Relaxed structures from a DFT study of Pt(MeCp)Me3 adsorbed on a free monolayer of MoS2, with one top S in 16 missing

They can include metastable forms and reference structures, such as a clean host or a free molecule. Learned potentials proposed many of the starting structures, and made any amorphous part.

A slab (C9H16Mo16PtS31), relaxed in r2SCAN+rVV10 with the first atom held:
73
Lattice="12.6927 0 0 -6.3464 10.9922 0 0 0 24" pbc="T T F"
S 1.587 0.916 5.052
S 6.369 3.662 5.022
S 9.501 3.662 5.025
S -1.591 6.439 5.029
S 4.765 6.439 5.024
S 7.934 6.417 4.974
S -3.155 9.145 5.028
S 6.33 9.147 5.027
S 4.77 0.913 5.066
S 7.935 0.916 5.076
S 11.097 0.914 5.068
S 0 3.669 5.054
S 3.174 3.668 5.05
S 1.587 6.427 5.069
S 0.005 9.165 5.078
S 3.17 9.166 5.077
Mo 7.934 4.639 6.538
Mo -3.22 7.302 6.545
Mo 6.394 7.302 6.541
Mo -0.003 1.832 6.611
Mo 3.179 1.833 6.608
Mo 6.354 1.846 6.618
Mo 9.514 1.847 6.621
Mo -1.612 4.601 6.583
Mo 1.588 4.589 6.611
Mo 4.787 4.6 6.578
Mo -0.011 7.333 6.623
Mo 3.186 7.333 6.621
Mo -4.757 10.048 6.581
Mo -1.59 10.069 6.621
Mo 1.587 10.081 6.636
Mo 4.765 10.069 6.621
S 1.589 0.896 8.149
S 3.195 3.679 8.148
S 6.386 3.746 8.13
S 9.481 3.747 8.135
S -1.672 6.411 8.142
S 4.847 6.41 8.134
S -3.217 9.091 8.138
S 6.395 9.09 8.133
S 4.758 0.923 8.173
S 7.933 0.934 8.185
S 11.11 0.922 8.175
S -0.018 3.679 8.15
S 1.59 6.412 8.177
S -0.009 9.159 8.187
S 3.182 9.159 8.185
H 7.866 6.192 9.691
H 4.999 8.305 10.42
H 5.037 4.68 10.518
H 7.429 3.58 10.85
C 7.901 6.395 10.751
H -4.895 8.625 10.843
H 3.656 7.326 11.047
H 9.127 3.653 11.308
C 4.58 7.841 11.315
C 7.892 7.683 11.362
C 4.774 4.981 11.534
C 8.118 3.938 11.617
H 3.717 5.245 11.563
C 8.022 5.414 11.794
H 4.354 8.622 12.044
Pt 5.989 6.549 12.079
H 4.951 4.145 12.215
H 7.892 3.417 12.548
C 7.991 7.518 12.766
C 8.071 6.111 13.028
H 3.751 6.624 13.509
H -4.67 8.308 13.5
C 4.809 6.6 13.768
H 8.159 5.649 14
H 5.056 7.495 14.34
H 5.01 5.713 14.37

A slab (C9H16Mo16PtS31), relaxed in r2SCAN+rVV10 with the first atom held:
73
Lattice="12.6927 0 0 -6.3464 10.9922 0 0 0 24" pbc="T T F"
S 1.587 0.916 5.052
S 3.175 3.667 5.05
S 6.37 3.66 5.021
S 9.502 3.66 5.024
S -1.59 6.438 5.028
S 4.767 6.438 5.023
S 7.936 6.416 4.973
S -3.154 9.144 5.027
S 6.332 9.146 5.027
S 4.771 0.912 5.065
S 7.936 0.914 5.076
S 11.099 0.912 5.068
S 0.001 3.667 5.053
S 1.588 6.426 5.069
S 0.007 9.164 5.078
S 3.171 9.165 5.077
Mo 7.936 4.638 6.536
Mo -3.218 7.301 6.544
Mo 6.395 7.3 6.541
Mo -0.003 1.831 6.611
Mo 3.18 1.832 6.607
Mo 6.355 1.844 6.617
Mo 9.515 1.845 6.62
Mo -1.611 4.599 6.582
Mo 1.589 4.588 6.61
Mo 4.788 4.598 6.577
Mo -0.01 7.331 6.623
Mo 3.188 7.332 6.621
Mo -4.756 10.047 6.58
Mo -1.589 10.068 6.62
Mo 1.589 10.079 6.636
Mo 4.766 10.067 6.622
S 1.59 0.895 8.148
S -0.017 3.678 8.15
S 3.196 3.678 8.148
S 6.388 3.744 8.129
S 9.482 3.745 8.134
S -1.671 6.41 8.141
S 4.848 6.407 8.134
S -3.215 9.09 8.137
S 6.397 9.088 8.133
S 4.759 0.922 8.172
S 7.934 0.933 8.185
S 11.111 0.92 8.175
S 1.591 6.41 8.177
S -0.008 9.157 8.186
S 3.184 9.157 8.186
H 7.879 6.099 9.666
H 5.051 8.264 10.436
H 5.03 4.649 10.518
C 7.931 6.304 10.726
H 7.425 3.495 10.838
H -4.832 8.536 10.811
H 3.704 7.303 11.083
H 9.128 3.544 11.284
C 7.949 7.593 11.332
C 4.639 7.805 11.337
C 4.794 4.943 11.544
C 8.125 3.846 11.599
H 3.74 5.218 11.599
C 8.052 5.325 11.77
Pt 6.039 6.49 12.079
H 4.435 8.587 12.071
H 4.975 4.097 12.212
H 7.898 3.333 12.534
C 8.064 7.433 12.736
C 8.127 6.025 13.001
H 3.822 6.588 13.541
H -4.576 8.224 13.466
C 4.883 6.553 13.784
H 8.22 5.565 13.973
H 5.083 5.663 14.383
H 5.148 7.445 14.353

A slab (C9H16Mo16PtS31), relaxed in r2SCAN+rVV10 with the first atom held:
73
Lattice="12.6927 0 0 -6.3464 10.9922 0 0 0 24" pbc="T T F"
S 1.587 0.916 5.052
S -3.194 9.197 5.045
S 6.331 9.174 4.997
S 4.749 0.935 5.102
S 7.913 0.935 5.103
S 11.076 0.914 5.054
S -0.015 3.675 5.079
S 3.169 3.674 5.092
S 6.331 3.675 5.104
S 9.494 3.673 5.092
S -1.602 6.426 5.075
S 1.574 6.428 5.077
S 4.768 6.422 5.053
S 7.893 6.42 5.051
S -0.015 9.186 5.09
S 3.165 9.197 5.052
Mo -0.015 1.814 6.612
Mo 3.153 1.837 6.646
Mo 9.509 1.836 6.646
Mo -1.607 4.592 6.633
Mo 1.577 4.593 6.634
Mo 4.753 4.607 6.647
Mo 7.911 4.605 6.647
Mo -0.015 7.348 6.633
Mo -3.216 7.358 6.602
Mo 3.186 7.359 6.608
Mo 6.332 7.4 6.567
Mo -4.822 10.061 6.562
Mo -1.614 10.091 6.642
Mo 1.583 10.092 6.644
Mo 4.794 10.061 6.568
Mo 6.331 1.847 6.664
S 1.529 0.853 8.162
S 4.732 0.923 8.212
S 7.929 0.924 8.211
S 11.133 0.854 8.163
S -0.014 3.661 8.172
S 3.155 3.683 8.199
S 6.331 3.693 8.212
S 9.509 3.681 8.2
S -1.623 6.439 8.172
S 1.591 6.439 8.174
S 4.787 6.507 8.165
S 7.879 6.506 8.163
S -3.274 9.168 8.153
S -0.017 9.17 8.197
S 3.241 9.172 8.161
H 6.531 9.557 9.686
H -0.1 1.925 10.396
H 5.061 9.242 10.641
C 6.153 9.214 10.652
H 6.479 8.185 10.81
H 2.588 2.118 10.856
H -3.571 10.527 10.874
H -3.991 8.827 11.172
C -0.076 1.63 11.433
C -3.976 9.826 11.61
H 10.526 0.909 11.813
C 2.388 2.275 11.917
H 2.443 3.351 12.105
Pt -5.855 10.466 12.138
C 11.518 1.106 12.19
C 1.047 1.746 12.295
H 3.183 1.794 12.489
H -3.336 9.817 12.495
H 7.408 7.992 12.93
C 6.773 8.784 13.325
H 5.745 8.423 13.382
C 11.967 0.896 13.513
C 0.653 1.275 13.585
H 11.379 0.495 14.325
H 7.122 9.055 14.323
H 1.278 1.251 14.465

A slab (C9H16Mo16PtS31), relaxed in r2SCAN+rVV10 with the first atom held:
73
Lattice="12.6927 0 0 -6.3464 10.9922 0 0 0 24" pbc="T T F"
S 1.587 0.916 5.052
S 6.326 9.173 5.004
S 4.748 0.932 5.109
S 7.912 0.93 5.113
S 11.071 0.911 5.06
S -0.017 3.678 5.086
S 3.166 3.673 5.101
S 6.328 3.672 5.111
S 9.493 3.671 5.101
S -1.603 6.425 5.087
S 1.572 6.427 5.09
S 4.763 6.42 5.062
S 7.892 6.419 5.058
S -3.192 9.194 5.054
S -0.014 9.184 5.102
S 3.162 9.195 5.065
Mo -0.017 1.813 6.611
Mo -1.608 4.59 6.644
Mo 1.574 4.59 6.645
Mo -0.017 7.347 6.646
Mo -3.218 7.356 6.612
Mo 3.183 7.357 6.621
Mo 6.329 7.398 6.575
Mo -4.823 10.063 6.565
Mo 4.792 10.061 6.578
Mo 3.15 1.834 6.652
Mo 6.329 1.845 6.671
Mo 9.507 1.834 6.655
Mo 4.749 4.604 6.656
Mo 7.909 4.603 6.653
Mo -1.615 10.09 6.652
Mo 1.582 10.09 6.659
S 1.52 0.851 8.16
S 4.73 0.922 8.218
S 7.926 0.924 8.221
S 11.137 0.858 8.169
S -0.017 3.651 8.183
S 3.152 3.677 8.209
S 6.329 3.69 8.22
S 9.505 3.68 8.208
S -1.626 6.437 8.184
S 1.589 6.436 8.186
S 4.784 6.503 8.174
S 7.875 6.502 8.166
S -3.278 9.17 8.162
S -0.02 9.17 8.211
S 3.245 9.17 8.176
H 7.011 9.458 9.847
H 3.017 1.582 10.481
H -2.372 9.997 10.755
H -3.654 7.703 10.861
C 6.912 9.583 10.915
H 11.941 0.389 11.095
H 1.454 2.176 11.089
C 2.404 1.716 11.373
H 7.719 6.667 11.396
C 6.135 10.58 11.578
C 8.331 7.529 11.674
H 4.603 0.307 11.785
C -2.387 10.42 11.763
C 7.474 8.724 11.914
H 2.929 2.381 12.06
Pt -4.335 10.878 12.241
H -2.01 9.68 12.473
H -3.796 7.267 12.568
C 6.215 10.358 12.973
C 7.051 9.208 13.179
H 5.729 10.938 13.74
H 3.801 1.115 13.774
C 2.805 0.713 13.952
H 7.306 8.77 14.132
H 2.152 1.516 14.298
H -3.481 10.927 14.715

A slab (Mo16S31), relaxed in r2SCAN+rVV10 with the first atom held:
47
Lattice="12.6927 0 0 -6.3464 10.9922 0 0 0 20" pbc="T T F"
S 1.587 0.916 5.052
S 6.37 3.662 5.028
S 9.497 3.662 5.028
S -1.594 6.437 5.028
S 4.768 6.437 5.028
S 7.934 6.415 4.978
S -3.157 9.145 5.028
S 6.331 9.145 5.028
S 4.771 0.912 5.066
S 7.934 0.914 5.077
S 11.097 0.913 5.066
S -0.002 3.668 5.052
S 3.176 3.668 5.052
S 1.587 6.426 5.066
S 0.004 9.165 5.077
S 3.17 9.165 5.077
Mo 7.934 4.638 6.545
Mo -3.221 7.303 6.545
Mo 6.395 7.303 6.545
Mo -0.004 1.832 6.608
Mo 3.178 1.832 6.608
Mo 6.354 1.844 6.62
Mo 9.514 1.844 6.62
Mo -1.613 4.598 6.583
Mo 1.587 4.588 6.608
Mo 4.787 4.598 6.582
Mo -0.011 7.332 6.62
Mo 3.186 7.331 6.62
Mo -4.759 10.047 6.583
Mo -1.591 10.068 6.62
Mo 1.587 10.079 6.636
Mo 4.766 10.068 6.62
S 1.587 0.896 8.148
S -0.019 3.678 8.148
S 3.193 3.677 8.148
S 6.386 3.742 8.138
S 9.482 3.742 8.138
S -1.671 6.41 8.138
S 4.845 6.41 8.138
S -3.219 9.091 8.138
S 6.393 9.091 8.138
S 4.756 0.921 8.173
S 7.934 0.931 8.184
S 11.111 0.921 8.173
S 1.587 6.41 8.173
S -0.01 9.156 8.184
S 3.185 9.156 8.184
